Relaxed point defects in Pr3BiO4Br4 (P4mm)

Each is one defect in a periodic cell, named by the atoms that it adds and removes. Nearby atoms may have rearranged, and its site needn't be the most stable one. Unless it was free, the lattice is the bulk crystal's, which may come from another functional.

One O vacancy (Bi4Br16O15Pr12, charge +2), loosely relaxed in r2SCAN+rVV10:
47
Lattice="5.7247 5.7247 -7.5941 5.7247 -5.7247 -7.5941 -5.7247 5.7247 -7.5941" pbc="T T T"
Br 8.575 2.827 -18.901
Br 2.885 2.881 -18.931
Br 2.832 8.579 -18.905
Br 5.698 2.895 -16.78
Br 2.893 5.706 -16.739
Bi 3.056 3.048 -15.251
O 4.154 1.444 -14.004
O 7.179 1.437 -14.03
O 1.451 4.146 -14.008
O 4.319 4.319 -14.046
O 1.439 7.172 -14.023
Pr 8.613 -0.013 -12.824
Pr 5.731 2.844 -12.783
Pr 2.85 5.728 -12.782
Pr -0.011 8.612 -12.822
Pr 2.963 -0.114 -12.637
Pr -0.111 2.959 -12.642
Br 0.049 0.051 -11.391
Br 2.786 2.786 -11.422
Br 5.778 -0.039 -11.303
Br 5.695 5.688 -11.315
Br -0.04 5.77 -11.305
Br 2.888 -0.034 -9.187
Br 5.693 2.8 -9.237
Br -0.042 2.884 -9.21
Br 2.803 5.692 -9.213
Br 5.771 -2.924 -9.148
Br -2.925 5.775 -9.108
Pr 5.595 5.594 -7.889
Pr 0.052 0.048 -7.702
Pr 5.709 -0.027 -7.671
Pr -0.023 5.709 -7.669
Bi 2.885 -2.846 -7.502
Bi 2.831 2.828 -7.543
Bi -2.844 2.882 -7.496
O 4.263 4.262 -6.505
O 4.425 -4.291 -6.438
O 1.452 -1.448 -6.422
O 4.266 -1.436 -6.381
O -1.447 1.449 -6.418
O 1.445 1.442 -6.416
O 4.268 1.438 -6.439
O -1.436 4.264 -6.378
O 1.442 4.268 -6.439
O -4.288 4.427 -6.431
Pr 2.842 0.02 -5.158
Pr 0.025 2.842 -5.154

One O vacancy (Bi4Br16O15Pr12, charge +1, atomic moments summing to 0.5 μB), relaxed in r2SCAN+rVV10:
47
Lattice="5.7247 5.7247 -7.5941 5.7247 -5.7247 -7.5941 -5.7247 5.7247 -7.5941" pbc="T T T"
Br 2.881 2.877 -18.938
Br 5.734 2.878 -16.777
Br 2.871 5.731 -16.759
Pr 5.708 5.71 -15.288
Bi 2.873 2.866 -15.064
O 4.287 1.393 -13.982
O 7.205 1.437 -14.024
O 1.394 4.288 -13.982
O 4.263 4.264 -13.996
O 7.165 4.272 -14.022
O 1.439 7.201 -14.023
O 4.271 7.162 -14.018
Pr 8.62 -0.007 -12.805
Pr 5.74 2.844 -12.771
Pr 2.845 5.737 -12.773
Pr -0.006 8.615 -12.804
Pr 2.95 -0.081 -12.702
Pr -0.08 2.948 -12.707
Br 0.051 0.048 -11.398
Br 2.798 2.796 -11.4
Br 2.866 -2.867 -11.327
Br 5.76 -0.034 -11.308
Br -2.864 2.869 -11.33
Br 5.717 5.713 -11.325
Br -0.034 5.759 -11.305
Br 5.761 -2.904 -9.151
Br 2.865 -0.02 -9.178
Br 5.707 2.84 -9.238
Br -0.023 2.861 -9.205
Br 2.842 5.699 -9.214
Br -2.902 5.76 -9.11
Pr 5.633 5.631 -7.832
Pr 5.718 0.004 -7.693
Pr 0.008 5.714 -7.692
Bi 2.864 -2.849 -7.521
Bi 2.836 2.833 -7.541
Bi -2.848 2.866 -7.515
O 4.272 4.271 -6.487
O 4.399 -4.289 -6.449
O 4.257 -1.433 -6.414
O 1.434 1.431 -6.441
O 4.273 1.449 -6.44
O -1.43 4.257 -6.409
O 1.454 4.272 -6.437
O -4.285 4.392 -6.441
Pr 2.847 0.019 -5.183
Pr 0.022 2.844 -5.177

One Br vacancy (Bi4Br15O16Pr12, charge +1), loosely relaxed in r2SCAN+rVV10:
47
Lattice="5.7247 5.7247 -7.5941 5.7247 -5.7247 -7.5941 -5.7247 5.7247 -7.5941" pbc="T T T"
Br 2.861 2.846 -18.95
Br 5.709 2.864 -16.797
Br 2.856 5.726 -16.812
Pr 0.084 5.729 -15.253
Pr 5.635 5.725 -15.251
Bi 8.583 2.808 -15.109
Bi 2.862 2.862 -15.114
Bi 2.86 8.587 -15.114
O 1.426 1.457 -14.051
O 7.18 1.43 -14.01
O 9.99 1.431 -14.011
O 4.293 1.455 -14.049
O 1.464 4.289 -13.983
O 4.256 4.288 -13.981
O 1.466 7.159 -13.981
O 4.255 7.16 -13.981
O 1.427 9.992 -14.049
Pr 2.859 -0.001 -12.872
Pr -0.005 2.865 -12.783
Pr 5.725 2.864 -12.785
Pr -0.004 8.584 -12.788
Pr 8.586 0.001 -12.726
Pr 2.86 5.724 -12.702
Br -2.864 2.881 -11.358
Br 2.863 -2.731 -11.273
Br 0.111 -0.002 -11.26
Br 5.608 -0.003 -11.258
Br 2.86 2.729 -11.278
Br -0.022 5.722 -11.332
Br 5.737 -2.858 -9.202
Br -0.017 2.857 -9.201
Br 5.736 2.857 -9.204
Br -2.864 5.728 -9.158
Br 2.862 5.728 -9.213
Pr -0.001 5.723 -7.715
Pr 5.723 5.72 -7.715
Bi 2.861 2.914 -7.518
O 1.443 -1.435 -6.497
O 4.277 -1.434 -6.502
O 1.446 1.431 -6.498
O 4.276 1.432 -6.497
O -1.431 4.268 -6.455
O 1.457 4.292 -6.415
O 4.262 4.293 -6.416
Pr 2.861 -0.001 -5.242
Pr 0 2.857 -5.193
Br 0.016 -0.002 -3.735

One Br vacancy (Bi4Br15O16Pr12, charge -1), loosely relaxed in r2SCAN+rVV10:
47
Lattice="5.7247 5.7247 -7.5941 5.7247 -5.7247 -7.5941 -5.7247 5.7247 -7.5941" pbc="T T T"
Br 2.858 2.84 -18.946
Br 2.86 8.588 -18.925
Br 5.704 2.869 -16.799
Br 2.86 5.707 -16.807
Pr 5.691 5.712 -15.279
Bi 2.86 2.861 -15.101
Bi 2.86 8.586 -15.118
O 1.428 1.459 -14.026
O 4.292 1.458 -14.025
O 7.187 1.509 -14.037
O 1.46 4.282 -13.988
O 4.261 4.282 -13.989
O 1.461 7.167 -14.014
O 4.259 7.167 -14.013
Pr 8.586 -0.056 -12.812
Pr 2.859 0 -12.846
Pr -0.016 2.865 -12.778
Pr 5.736 2.863 -12.778
Pr -0.043 8.634 -12.818
Pr 2.86 5.755 -12.744
Br 2.86 -2.733 -11.302
Br 2.862 2.842 -11.325
Br -0.006 5.724 -11.324
Br 0.16 0.043 -11.189
Br 5.56 0.042 -11.187
Br 5.739 -2.855 -9.205
Br -0.008 2.874 -9.179
Br 5.727 2.872 -9.18
Br -2.861 5.735 -9.167
Br 2.857 5.796 -9.213
Bi 2.86 2.096 -8.032
Pr 5.755 -0.014 -7.684
Pr 0.045 5.71 -7.678
Pr 5.676 5.711 -7.681
Bi 2.861 -2.858 -7.527
O -4.252 4.267 -6.464
O -1.479 4.267 -6.464
O 4.259 -4.215 -6.443
O 1.441 -1.43 -6.44
O 4.279 -1.43 -6.441
O 1.389 1.392 -6.433
O 4.332 1.392 -6.434
O 1.266 4.472 -6.257
O 4.454 4.473 -6.259
Pr 2.862 0.008 -5.198
Pr 0.038 2.91 -5.224
Br 0.004 -0.001 -3.734

One Pr vacancy (Bi4Br16O16Pr11, charge -3), relaxed in r2SCAN+rVV10:
47
Lattice="5.7247 5.7247 -7.5941 5.7247 -5.7247 -7.5941 -5.7247 5.7247 -7.5941" pbc="T T T"
Br 5.724 2.876 -16.841
Br 2.876 5.727 -16.82
Bi 2.8 2.799 -15.116
Bi 8.649 2.798 -15.116
O 4.277 4.281 -14.06
O 4.315 1.448 -14.04
O 7.133 1.448 -14.039
O 1.447 4.319 -14.045
O 1.447 7.135 -14.046
O 1.576 1.578 -13.852
Pr 2.847 0.001 -12.811
Pr 8.6 0.001 -12.81
Pr -0.001 2.848 -12.814
Pr 5.724 2.876 -12.812
Pr 2.87 5.728 -12.82
Pr -0.001 8.604 -12.813
Br 5.723 0.001 -11.373
Br 0 5.725 -11.36
Br -0.001 0.001 -11.335
Br -2.928 2.937 -11.299
Br 2.928 2.938 -11.298
Br -2.929 8.515 -11.298
Br 2.925 8.517 -11.299
Br 5.722 -2.781 -9.155
Br 2.846 0.003 -9.226
Br -0.002 2.848 -9.248
Br 5.725 2.779 -9.156
Br -2.796 5.728 -9.103
Br 2.796 5.726 -9.103
Pr -0.001 0.001 -7.704
Pr 5.724 0.002 -7.725
Pr -0.001 5.727 -7.717
Bi -2.926 2.931 -7.523
Bi 2.923 2.929 -7.522
O 1.445 -1.443 -6.464
O 4.276 -1.406 -6.451
O -1.446 1.446 -6.466
O 1.445 1.447 -6.466
O 4.276 1.409 -6.451
O -1.41 4.279 -6.446
O 1.408 4.279 -6.446
O 4.148 -4.149 -6.259
O 4.146 4.149 -6.257
O -4.152 4.152 -6.262
Pr 2.853 0.002 -5.226
Pr -0.002 2.851 -5.218
Br -0.001 0 -3.775

One Pr vacancy (Bi4Br16O16Pr11, charge -2, atomic moments summing to 0.8 μB), relaxed in r2SCAN+rVV10:
47
Lattice="5.7247 5.7247 -7.5941 5.7247 -5.7247 -7.5941 -5.7247 5.7247 -7.5941" pbc="T T T"
Br 5.724 5.724 -18.907
Br 5.723 2.874 -16.837
Br 2.862 5.728 -16.827
Bi 2.803 2.79 -15.099
Bi 8.645 2.79 -15.1
O 1.443 4.309 -14.053
O 4.274 4.273 -14.083
O 7.172 4.273 -14.081
O 1.444 7.143 -14.053
O 4.31 1.446 -14.042
O 7.137 1.447 -14.042
O 1.574 1.577 -13.834
Pr 2.851 0.003 -12.782
Pr 8.595 0.003 -12.78
Pr -0.001 2.854 -12.789
Pr 5.723 2.877 -12.817
Pr 2.869 5.725 -12.834
Pr -0.001 8.595 -12.788
Br 5.723 0.003 -11.368
Br -0.002 5.724 -11.361
Br 2.941 2.95 -11.298
Br 2.939 8.502 -11.299
Br 5.724 -2.805 -9.167
Br 2.862 0.003 -9.233
Br 5.724 2.808 -9.159
Br -0.002 2.85 -9.242
Br -2.814 5.729 -9.108
Br 2.812 5.728 -9.109
Pr -0.001 0.002 -7.739
Pr 5.724 0.002 -7.731
Pr -0.001 5.726 -7.721
Bi -2.921 2.937 -7.505
Bi 2.919 2.937 -7.505
O 4.279 -1.416 -6.46
O 4.279 1.418 -6.459
O -1.449 1.455 -6.487
O 1.449 1.456 -6.488
O -1.415 4.282 -6.447
O 1.413 4.282 -6.448
O 4.148 -4.149 -6.24
O 4.148 4.149 -6.236
O -4.152 4.151 -6.24
Pr 2.854 0.001 -5.24
Pr -0.001 2.852 -5.223
Br -0.001 0 -3.814
Br 2.782 -2.775 -3.704
Br 2.783 2.777 -3.704

One Bi vacancy (Bi3Br16O16Pr12, charge -3), relaxed in r2SCAN+rVV10:
47
Lattice="5.7247 5.7247 -7.5941 5.7247 -5.7247 -7.5941 -5.7247 5.7247 -7.5941" pbc="T T T"
Br 2.868 2.862 -18.954
Br 5.684 5.668 -18.868
Br 5.719 2.862 -16.731
Br 2.869 5.715 -16.735
Pr 5.688 5.684 -15.291
O 7.216 1.447 -14.05
O 1.451 7.21 -14.051
O 9.967 1.446 -14.049
O 1.45 9.964 -14.05
O 1.277 1.274 -13.891
O 4.452 1.278 -13.896
O 1.28 4.447 -13.896
O 4.455 4.448 -13.894
Pr 2.869 0.064 -12.862
Pr 0.064 2.864 -12.859
Pr 5.669 2.861 -12.861
Pr 2.867 5.66 -12.865
Pr 8.589 0.013 -12.795
Pr 0.02 8.586 -12.793
Br 2.866 -2.863 -11.353
Br -2.856 2.863 -11.353
Br 2.868 2.863 -11.355
Br 5.775 -0.056 -11.276
Br -0.041 5.778 -11.274
Br 2.865 0.027 -9.19
Br 0.027 2.86 -9.227
Br 5.712 2.861 -9.226
Br 2.866 5.701 -9.188
Br 5.743 -2.864 -9.134
Br -2.857 5.736 -9.138
Pr 5.771 -0.04 -7.697
Pr -0.037 5.766 -7.695
Bi 2.867 -2.863 -7.553
Bi -2.859 2.862 -7.549
Bi 2.868 2.863 -7.501
O 1.491 -1.447 -6.457
O 4.242 -1.447 -6.457
O -1.442 1.486 -6.458
O -1.442 4.238 -6.458
O 1.449 1.444 -6.432
O 4.284 1.443 -6.431
O 1.449 4.28 -6.431
O 4.285 4.281 -6.43
Pr 2.867 -0.014 -5.202
Pr -0.012 2.863 -5.199
Br 0.051 0.053 -3.682
Pr 0.045 0.039 -0.104

One Bi vacancy (Bi3Br16O16Pr12, charge -2, atomic moments summing to 0.8 μB), loosely relaxed in r2SCAN+rVV10:
47
Lattice="5.7247 5.7247 -7.5941 5.7247 -5.7247 -7.5941 -5.7247 5.7247 -7.5941" pbc="T T T"
Br 2.867 2.861 -18.917
Br 5.697 5.684 -18.88
Br 5.709 2.862 -16.736
Br 2.865 5.687 -16.739
Pr 5.702 5.702 -15.311
O 1.448 7.203 -14.052
O 1.448 9.973 -14.051
O 7.209 1.441 -14.041
O 9.982 1.442 -14.044
O 1.285 1.286 -13.888
O 4.44 1.289 -13.89
O 1.292 4.435 -13.891
O 4.448 4.436 -13.892
Pr 2.867 0.036 -12.836
Pr 8.593 0.006 -12.787
Pr 0.04 2.871 -12.83
Pr 5.695 2.859 -12.83
Pr 2.866 5.686 -12.84
Pr 0.013 8.587 -12.798
Br 2.865 -2.863 -11.368
Br -2.856 2.862 -11.354
Br 2.871 2.863 -11.361
Br 5.763 -0.046 -11.287
Br -0.029 5.768 -11.284
Br 2.864 0.021 -9.197
Br 0.021 2.862 -9.233
Br 5.718 2.857 -9.232
Br 2.868 5.709 -9.194
Br 5.746 -2.862 -9.144
Br -2.859 5.764 -9.135
Pr 5.755 -0.028 -7.706
Pr -0.02 5.751 -7.707
Bi 2.867 -2.862 -7.541
Bi -2.857 2.862 -7.546
Bi 2.868 2.862 -7.518
O 1.477 -1.442 -6.451
O -1.439 1.475 -6.459
O -1.439 4.247 -6.456
O 4.248 -1.441 -6.447
O 1.45 1.442 -6.44
O 4.282 1.444 -6.437
O 1.452 4.28 -6.437
O 4.284 4.282 -6.44
Pr 2.865 -0.006 -5.194
Pr -0.005 2.86 -5.204
Br 0.04 0.041 -3.688
Pr 0.03 0.02 -0.124

One interstitial O atom (Bi4Br16O17Pr12, charge -2), relaxed in r2SCAN+rVV10:
49
Lattice="5.7247 5.7247 -7.5941 5.7247 -5.7247 -7.5941 -5.7247 5.7247 -7.5941" pbc="T T T"
Br 2.934 2.934 -18.931
Br 2.926 8.516 -18.928
Br 5.548 5.751 -18.069
Br 5.778 2.718 -16.717
Br 2.592 5.718 -16.714
Bi 2.936 2.945 -15.215
Bi 2.945 8.496 -15.229
O 1.553 1.57 -14.322
O 1.565 9.872 -14.347
O 9.933 1.494 -14.188
O 4.265 1.466 -14.058
O 7.202 1.44 -13.985
O 1.465 4.251 -14.004
O 4.286 4.284 -13.959
O 1.47 7.196 -14.014
O 0.223 -0.036 -13.02
Pr 2.669 -0.007 -12.948
Pr 0.041 2.628 -12.855
Pr 0.044 8.829 -12.873
Pr 8.742 -0.005 -12.833
Pr 2.819 5.726 -12.757
Pr 5.714 2.81 -12.747
Br 2.801 -2.767 -11.361
Br 5.661 -0.006 -11.416
Br 2.802 2.763 -11.36
Br 0.022 5.732 -11.422
Br 5.723 5.723 -11.344
Br 5.693 -2.826 -9.294
Br 5.693 2.818 -9.298
Br -2.802 5.73 -9.299
Br 2.841 5.731 -9.257
Br 2.951 -0.007 -9.073
Br 0.058 3.032 -9.127
Pr 0.023 -0.004 -7.566
Pr 5.711 -0.001 -7.58
Pr 0.015 5.727 -7.643
Bi 2.831 -2.819 -7.536
Bi 2.826 2.814 -7.548
O 4.198 4.225 -6.613
O -1.458 4.255 -6.468
O 4.28 -1.488 -6.378
O -1.435 1.437 -6.368
O 4.275 1.486 -6.388
O 1.475 4.283 -6.395
O 1.46 -1.454 -6.337
O 1.459 1.451 -6.341
Pr -0.009 2.913 -5.159
Pr 2.918 0.002 -5.124
Pr 0.019 -0.003 -0.141

One interstitial O atom (Bi4Br16O17Pr12, charge -1, atomic moments summing to 0.9 μB), loosely relaxed in r2SCAN+rVV10:
49
Lattice="5.7247 5.7247 -7.5941 5.7247 -5.7247 -7.5941 -5.7247 5.7247 -7.5941" pbc="T T T"
Br 2.875 2.876 -18.95
Br 5.772 2.892 -16.842
Br 2.626 5.656 -16.727
Bi 2.864 2.865 -15.148
O 1.493 1.511 -14.078
O 4.284 1.464 -14.056
O 1.474 7.158 -14.102
O 7.189 1.453 -13.986
O 1.436 4.276 -14.028
O 4.287 4.281 -14.044
Pr 2.832 -0.061 -12.844
Pr 8.604 -0.018 -12.756
Pr 0.024 2.852 -12.761
Pr 5.703 2.862 -12.779
Pr 2.861 5.73 -12.844
Pr 0.068 8.62 -12.846
O 0.525 -0.522 -12.652
Br 5.682 -0.025 -11.376
Br 2.848 2.856 -11.358
Br 0.025 5.774 -11.388
Br -2.904 2.911 -11.333
Br -0.398 0.417 -10.778
Br 5.679 2.841 -9.261
Br 5.706 -2.888 -9.197
Br 2.838 -0.041 -9.224
Br 0.069 3.112 -9.16
Br -2.843 5.773 -9.233
Br 2.887 5.752 -9.16
Pr 0.017 -0.017 -7.689
Pr 5.694 -0.009 -7.686
Bi -2.788 2.801 -7.677
Pr 0.014 5.764 -7.685
Bi 2.862 2.866 -7.557
Pr -5.704 5.708 -7.586
Bi 2.874 -2.87 -7.491
O -4.151 4.155 -6.712
O -1.425 1.431 -6.485
O 4.26 1.442 -6.466
O 4.216 4.238 -6.481
O -1.43 4.258 -6.504
O 4.281 -4.278 -6.368
O 4.273 -1.456 -6.398
O 1.451 -1.445 -6.426
O 1.449 1.441 -6.449
O 1.454 4.295 -6.426
Pr 2.866 0.025 -5.187
Pr -0.001 2.867 -5.24
Br -0.007 0.011 -3.765
Br -2.832 2.831 -3.795

One interstitial Br atom (Bi4Br17O16Pr12, charge +1), loosely relaxed in r2SCAN+rVV10:
49
Lattice="5.7247 5.7247 -7.5941 5.7247 -5.7247 -7.5941 -5.7247 5.7247 -7.5941" pbc="T T T"
Br 5.271 5.725 -19.308
Br 5.624 2.892 -16.87
Br 2.868 5.727 -16.756
Pr 0.202 5.725 -15.175
Bi 8.57 2.842 -15.146
Bi 2.835 2.88 -15.13
Pr 5.624 5.721 -15.132
Bi 2.834 8.568 -15.129
O 7.075 1.449 -14.168
O 9.919 1.443 -14.08
O 1.388 1.456 -14.065
O 4.268 1.45 -14.129
O 1.385 9.99 -14.064
O 4.234 4.273 -13.971
O 7.161 4.268 -14.038
O 4.234 7.172 -13.97
O 1.485 4.273 -13.927
O 1.486 7.174 -13.926
Pr 2.88 -0.003 -12.993
Pr 8.364 -0.003 -12.938
Pr 5.7 2.848 -12.813
Pr -0.049 2.875 -12.8
Pr -0.05 8.57 -12.799
Pr 2.879 5.721 -12.641
Br 8.509 -2.827 -11.395
Br 5.648 -0.002 -11.366
Br 8.513 2.825 -11.394
Br 2.901 -2.82 -11.338
Br 2.898 2.812 -11.335
Br -0.036 5.72 -11.316
Br 5.72 5.721 -11.338
Br 1.472 0 -10.233
Br -0.104 2.828 -9.275
Br 5.736 -2.834 -9.191
Br 5.734 2.831 -9.192
Br -2.919 5.724 -9.215
Br 2.841 5.723 -9.236
Br 3.278 -0.004 -8.741
Pr -0.072 5.722 -7.874
Pr 5.679 5.723 -7.75
Bi 2.847 2.874 -7.55
O 1.351 4.27 -6.575
O -1.456 4.269 -6.534
O 4.194 4.277 -6.486
O 4.297 -1.447 -6.432
O 4.297 1.443 -6.431
O 1.436 1.451 -6.446
Pr 2.849 -0.001 -5.198
Pr -0.023 2.872 -5.219

One interstitial Br atom (Bi4Br17O16Pr12, charge -1), loosely relaxed in r2SCAN+rVV10:
49
Lattice="5.7247 5.7247 -7.5941 5.7247 -5.7247 -7.5941 -5.7247 5.7247 -7.5941" pbc="T T T"
Br 5.317 5.296 -18.994
Br 5.75 2.806 -16.742
Br 2.814 5.749 -16.727
Pr 0.015 0.014 -15.159
Pr 5.666 0.093 -15.195
Pr 0.09 5.666 -15.215
Bi 2.866 2.862 -15.027
O 4.346 4.343 -14.131
O 7.176 1.459 -13.999
O 1.462 7.175 -14.02
O 4.248 1.487 -13.904
O 1.489 4.253 -13.922
O 1.459 1.458 -13.835
Pr 2.952 5.804 -12.859
Pr 8.52 -0.042 -12.808
Pr 5.8 2.949 -12.833
Pr -0.04 8.514 -12.83
Pr 2.844 0.024 -12.62
Pr 0.029 2.854 -12.627
Br 3.312 3.331 -11.375
Br 0.02 5.792 -11.361
Br 5.786 0.008 -11.349
Br 8.514 2.899 -11.347
Br 2.887 8.504 -11.347
Br 1.44 1.455 -10.194
Br 5.815 -2.953 -9.111
Br 3.316 -0.49 -9.085
Br 5.802 2.894 -9.119
Br -0.477 3.362 -9.1
Br -2.946 5.814 -9.083
Br 2.886 5.805 -9.07
Pr 0.038 0.028 -7.792
Bi 2.877 2.878 -7.619
Bi 2.963 -2.898 -7.459
Bi -2.887 2.966 -7.475
O 1.464 1.456 -6.56
O 1.49 -1.398 -6.514
O 4.265 1.421 -6.511
O -1.391 1.492 -6.523
O 4.226 4.227 -6.478
O 1.427 4.264 -6.499
O 4.325 -4.301 -6.295
O 4.349 -1.489 -6.32
O -4.296 4.327 -6.303
O -1.492 4.348 -6.309
Pr 2.873 0.014 -5.263
Pr 0.016 2.866 -5.259
Br 0.084 0.078 -3.792
Br 2.799 2.793 -3.772

One interstitial Pr atom (Bi4Br16O16Pr13, charge +3), loosely relaxed in r2SCAN+rVV10:
49
Lattice="5.7247 5.7247 -7.5941 5.7247 -5.7247 -7.5941 -5.7247 5.7247 -7.5941" pbc="T T T"
O 4.499 4.499 -21.065
Br 5.723 2.826 -16.881
Br 2.824 5.721 -16.864
Pr 5.599 5.601 -15.348
Bi 2.809 2.81 -15.225
Bi 8.592 2.783 -15.134
Bi 2.777 8.592 -15.148
O 4.253 7.157 -14.151
O 4.282 1.434 -14.113
O 4.245 4.248 -14.125
O 1.435 4.283 -14.112
O 7.16 4.259 -14.149
O 1.438 1.437 -14.042
O 7.187 1.444 -14.021
O 9.971 1.444 -13.964
O 1.447 7.186 -14.021
O 1.446 9.969 -13.969
Pr 2.922 -0.046 -12.883
Pr -0.044 2.921 -12.879
Pr 5.746 2.872 -12.878
Pr 2.872 5.747 -12.877
Pr 8.534 0.208 -12.506
Pr 0.209 8.531 -12.509
Br 2.909 2.91 -11.766
Br 5.693 5.687 -11.433
Br 5.661 0.053 -11.341
Br 8.433 2.977 -11.315
Br 0.052 5.654 -11.327
Br 2.981 8.428 -11.316
Br 0.267 0.264 -11.11
Br 3.072 -0.415 -9.316
Pr 2.188 2.178 -9.253
Br -0.409 3.043 -9.293
Br 5.742 -2.92 -9.191
Br -2.92 5.746 -9.167
Br 5.374 2.818 -9.13
Br 2.831 5.378 -9.122
Pr 5.749 0.012 -7.684
Pr 0.014 5.747 -7.685
O 1.453 1.446 -6.76
Bi 3.153 3.156 -6.757
O 4.23 -1.437 -6.492
O -1.442 4.227 -6.497
O 4.409 1.437 -6.198
O 1.439 4.41 -6.195
Pr 2.806 -0.041 -5.256
Pr -0.045 2.805 -5.259
Br 2.784 2.786 -3.829
Pr 0.018 0.018 -0.03

One interstitial Pr atom (Bi4Br16O16Pr13, charge +4, atomic moments summing to 0.9 μB), relaxed in r2SCAN+rVV10:
49
Lattice="5.7247 5.7247 -7.5941 5.7247 -5.7247 -7.5941 -5.7247 5.7247 -7.5941" pbc="T T T"
O 4.505 4.503 -21.057
Br 5.73 2.834 -16.909
Br 2.83 5.719 -16.893
Pr 5.587 5.584 -15.381
Pr 0.025 0.023 -15.212
Bi 2.803 2.805 -15.24
Bi 2.794 8.596 -15.152
Bi 8.598 2.807 -15.142
O 4.245 4.247 -14.154
O 7.159 4.284 -14.153
O 4.282 7.158 -14.161
O 4.277 1.438 -14.129
O 1.441 4.277 -14.124
O 1.441 1.44 -14.046
O 7.19 1.449 -14.04
O 9.973 1.458 -13.966
O 1.454 7.189 -14.035
O 1.461 9.972 -13.973
Pr 2.928 -0.024 -12.881
Pr -0.022 2.923 -12.876
Pr 5.731 2.875 -12.907
Pr 2.881 5.733 -12.907
Pr 8.546 0.257 -12.506
Pr 0.264 8.547 -12.502
Br 2.923 2.916 -11.768
Br 5.684 0.063 -11.363
Br 0.058 5.678 -11.355
Br 5.688 5.687 -11.426
Br 8.379 2.984 -11.29
Br 2.995 8.39 -11.292
Br 0.267 0.262 -11.1
Br 3.096 -0.398 -9.337
Br -0.421 3.068 -9.335
Br 5.737 -2.936 -9.199
Pr 2.173 2.191 -9.248
Br -2.937 5.742 -9.184
Br 2.813 5.274 -9.064
Br 5.297 2.81 -9.048
Pr 5.763 -0.014 -7.699
Pr -0.012 5.764 -7.709
O 1.507 1.499 -6.825
Bi 3.124 3.11 -6.583
O 4.231 -1.429 -6.479
O -1.429 4.232 -6.495
O 4.403 1.436 -6.174
O 1.445 4.397 -6.196
Pr 2.807 -0.094 -5.211
Pr -0.094 2.81 -5.227
Br 2.75 2.76 -3.819

One interstitial Pr atom (Bi4Br16O16Pr13, charge +2, atomic moments summing to 0.8 μB), loosely relaxed in r2SCAN+rVV10:
49
Lattice="5.7247 5.7247 -7.5941 5.7247 -5.7247 -7.5941 -5.7247 5.7247 -7.5941" pbc="T T T"
O 4.557 4.554 -21.096
Br 2.769 2.772 -18.803
Br 5.75 2.828 -16.894
Br 2.828 5.739 -16.871
Pr 5.618 5.62 -15.374
Bi 2.807 2.809 -15.232
Bi 2.785 8.595 -15.153
Bi 8.595 2.796 -15.144
O 4.252 4.254 -14.153
O 4.264 7.163 -14.151
O 4.279 1.434 -14.121
O 1.435 4.281 -14.119
O 7.165 4.269 -14.15
O 1.432 1.432 -14.047
O 7.188 1.458 -14.04
O 9.959 1.461 -13.974
O 1.46 7.188 -14.032
O 1.462 9.959 -13.974
Pr 2.91 -0.038 -12.879
Pr -0.038 2.908 -12.879
Pr 5.75 2.878 -12.9
Pr 2.88 5.75 -12.9
Pr 8.537 0.173 -12.551
Pr 0.178 8.538 -12.544
Br 2.932 2.93 -11.805
Br 5.697 5.691 -11.426
Br 5.663 0.073 -11.327
Br 8.441 2.959 -11.33
Br 0.072 5.647 -11.314
Br 2.964 8.439 -11.329
Br 0.244 0.242 -11.105
Br 3.068 -0.386 -9.319
Pr 2.259 2.267 -9.277
Br -0.405 3.033 -9.296
Br 5.693 -2.931 -9.18
Br -2.931 5.704 -9.154
Br 5.411 2.829 -9.134
Br 2.843 5.389 -9.135
Pr 5.742 0.009 -7.692
Pr 0.007 5.741 -7.693
Pr 5.719 5.716 -7.612
O 1.421 1.417 -6.749
Bi 3.088 3.082 -6.628
O 4.229 -1.451 -6.485
O -1.458 4.227 -6.489
O 4.465 1.337 -6.201
O 1.337 4.462 -6.21
Pr -0.046 2.818 -5.251
Pr 2.816 -0.043 -5.247

One interstitial Bi atom (Bi5Br16O16Pr12, charge +5), loosely relaxed in r2SCAN+rVV10:
49
Lattice="5.7247 5.7247 -7.5941 5.7247 -5.7247 -7.5941 -5.7247 5.7247 -7.5941" pbc="T T T"
Br 2.846 2.849 -18.858
Br 8.57 2.847 -18.851
Br 2.846 8.574 -18.819
Br 5.717 2.847 -16.844
Br 2.847 5.716 -16.826
Pr 5.665 5.658 -15.317
Bi 2.846 2.847 -15.243
Bi 8.572 2.847 -15.175
Bi 2.846 8.571 -15.177
O 1.442 1.442 -14.096
O 4.251 1.442 -14.094
O 7.188 1.427 -14.071
O 9.956 1.426 -14.07
O 1.442 4.251 -14.094
O 4.252 4.251 -14.094
O 1.421 7.187 -14.089
O 1.421 9.956 -14.089
Pr 2.847 -0.062 -12.908
Pr -0.056 2.846 -12.891
Pr 5.75 2.845 -12.891
Pr 2.847 5.756 -12.907
Pr 8.571 0.2 -12.617
Pr 0.203 8.571 -12.623
Br 2.847 2.847 -11.782
Br 0.047 0.024 -11.368
Br 5.648 0.023 -11.37
Br 0.047 5.664 -11.364
Br 5.648 5.663 -11.366
Br 0.075 2.843 -9.343
Br 5.616 2.843 -9.345
Br 5.702 -2.88 -9.25
Br 2.85 0.056 -9.231
Bi 2.846 2.852 -9.224
Br 2.846 5.64 -9.23
Br -2.88 5.708 -9.234
Pr 5.754 -0.065 -7.723
Pr -0.06 5.76 -7.723
O 1.463 -1.459 -6.475
O 4.231 -1.458 -6.476
O -1.452 1.462 -6.495
O -1.452 4.232 -6.496
Bi 2.848 2.845 -6.326
O 1.383 1.375 -6.242
O 4.311 1.375 -6.241
O 1.383 4.315 -6.247
O 4.311 4.315 -6.244
Pr 2.847 -0.236 -5.02
Pr -0.234 2.846 -5.031
Pr 0.029 0.034 -0.131
